Relaxed crystal structures

MgZr2Cu (P4/mmm), relaxed in revTPSS:
{"group": "P4/mmm", "cell": {"a": 3.019, "c": 8.477}, "sites": [["Cu", "1a", 0, 0, 0], ["Mg", "1b", 0, 0, 0.5], ["Zr", "2h", 0.5, 0.5, 0.2146]]}
